Relaxed structures from a DFT study of interstitial F in In2O3 (Ia-3)

They can include metastable forms, forms that only their symmetry keeps from distorting, and reference structures, such as a clean host or a free molecule. Many lattices were held, and may come from another functional. Learned potentials proposed many of the starting structures, and made any amorphous part.

A supercell with the defect (1 F, 64 In and 96 O atoms, net moment 1 μB), relaxed in HSE06:
161
Lattice="0 -10.157 -10.157 0 -10.157 10.157 -10.157 0 10.157" pbc="T T T"
In -2.183 -10.157 -7.633
In -0.002 -7.633 -7.278
O -0.973 -11.585 -6.428
O -1.432 -8.821 -6.054
In -2.537 -12.351 -5.087
In -0.006 -10.162 -5.088
In -0.043 -5.123 -5.068
O -1.428 -13.897 -4.118
O -3.608 -8.776 -4.065
O -4.084 -11.575 -3.731
O -1.346 -11.127 -3.663
O -0.998 -6.508 -3.73
In -0.005 -12.703 -2.908
In -2.198 -15.238 -2.54
In -2.881 -10.173 -2.519
In -2.217 -5.071 -2.532
In -5.085 -12.702 -2.206
In -0.004 -7.607 -2.206
O -3.735 -14.263 -1.421
O -0.973 -13.814 -1.353
O -6.419 -11.128 -1.433
O -1.366 -9.162 -1.445
O -4.121 -8.731 -1.339
O -0.988 -3.651 -1.335
O -1.421 -16.579 -0.976
O -3.662 -11.502 -0.967
O -1.434 -6.413 -0.975
In -0.061 -10.147 -0.071
In -5.079 -15.23 -0.001
In -0.009 -15.22 0.004
In -2.533 -13.042 0.007
In -7.622 -12.351 -0.003
In -5.089 -10.156 -0.001
In -2.561 -7.945 0.001
In -0.016 -5.072 0.001
In -2.547 -2.883 0.004
O -3.658 -16.576 0.967
O -1.433 -11.495 0.972
O -6.513 -8.811 0.966
O -3.676 -6.409 0.971
O -1.422 -1.343 0.962
O -0.968 -18.895 1.331
O -4.111 -13.815 1.343
O -6.052 -11.578 1.338
O -1 -8.715 1.324
O -4.123 -3.647 1.343
O -1.34 -14.253 1.421
O -8.816 -11.128 1.417
O -3.752 -9.182 1.423
O -6.439 -6.048 1.425
O -1.359 -4.107 1.425
In -5.094 -7.618 2.195
In -0.002 -2.537 2.189
In -2.883 -15.232 2.529
In -7.275 -10.163 2.535
In -2.197 -10.152 2.531
In -2.896 -5.08 2.54
In -5.077 -12.696 2.879
In -0.036 -7.592 2.87
In -5.07 -2.555 2.897
O -1.375 -16.236 3.644
O -8.82 -9.207 3.646
O -3.719 -0.947 3.645
O -4.142 -16.681 3.738
O -6.424 -14.261 3.652
O -9.191 -13.809 3.729
O -0.962 -11.574 3.726
O -3.729 -11.135 3.656
O -6.052 -8.745 3.733
O -4.118 -6.5 3.734
O -1.357 -6.043 3.659
O -6.455 -4.11 3.663
O -3.657 -13.902 4.104
O -6.492 -11.504 4.1
O -1.429 -8.819 4.105
O -8.753 -6.466 4.114
O -3.665 -3.738 4.108
O -6.094 -1.607 4.686
In -4.959 -20.182 5.087
In -2.541 -17.418 5.067
In -5.089 -15.227 5.074
In -7.621 -13.038 5.067
In -2.536 -12.355 5.072
In -5.078 -10.164 5.074
In -7.623 -7.983 5.075
In -2.543 -7.281 5.079
In -5.093 -5.091 5.081
In -0.002 -5.077 5.074
In -7.715 -2.991 5.11
O -6.508 -16.57 6.042
O -8.734 -11.499 6.02
O -3.666 -8.819 6.044
O -6.506 -6.447 6.046
O -1.443 -13.896 6.064
O -6.058 -13.808 6.424
O -4.111 -11.582 6.424
O -9.198 -8.737 6.412
O -0.968 -6.504 6.417
O -6.4 -19.305 6.489
O -3.749 -16.194 6.497
O -8.817 -14.265 6.489
O -1.348 -11.125 6.485
O -6.425 -9.206 6.501
O -3.734 -6.058 6.497
O -8.853 -4.15 6.53
O -6.056 -3.721 6.457
In -5.085 -17.745 7.296
In -0.022 -12.691 7.288
In -5.083 -7.626 7.27
In -7.285 -15.224 7.615
In -7.972 -10.158 7.609
In -2.883 -10.157 7.609
In -7.271 -5.093 7.628
In -10.153 -17.776 7.952
In -5.086 -12.691 7.964
O -8.82 -16.196 8.736
O -3.753 -14.262 8.745
O -1.341 -9.187 8.726
O -8.828 -6.035 8.734
O -6.063 -16.636 8.818
O -9.199 -11.576 8.751
O -6.424 -11.119 8.768
O -4.104 -8.739 8.809
O -6.048 -6.498 8.811
O -9.189 -1.422 8.824
O -8.732 -18.968 9.167
O -6.513 -13.875 9.192
O -3.663 -11.5 9.191
O -8.75 -8.793 9.16
O -6.503 -3.733 9.201
In -7.637 -12.332 10.144
In -2.537 -7.958 10.145
In -7.636 -7.246 10.132
In -7.632 -17.427 10.156
In -5.102 -15.223 10.167
In -5.062 -10.162 10.168
O -8.734 -13.863 11.14
O -6.486 -8.77 11.064
O -8.747 -3.734 11.123
O -8.859 -11.044 11.397
O -9.201 -16.654 11.494
O -9.197 -6.492 11.494
O -6.069 -11.522 11.606
O -3.734 -9.177 11.572
O -6.43 -6.047 11.577
In -5.081 -7.616 12.335
In -10.099 -12.659 12.372
In -7.397 -10.03 12.539
In -7.991 -15.251 12.705
In -7.968 -5.072 12.692
F -8.011 -11.729 13.656
O -8.844 -9.107 13.779
O -6.082 -8.83 13.846
O -9.29 -13.951 13.892
O -8.736 -6.4 14.261
In -10.125 -10.179 15.207
In -7.627 -7.952 15.227
O -8.748 -11.527 16.25
O -9.175 -8.748 16.561
In -7.947 -10.164 17.757
In -10.152 -10.157 20.303
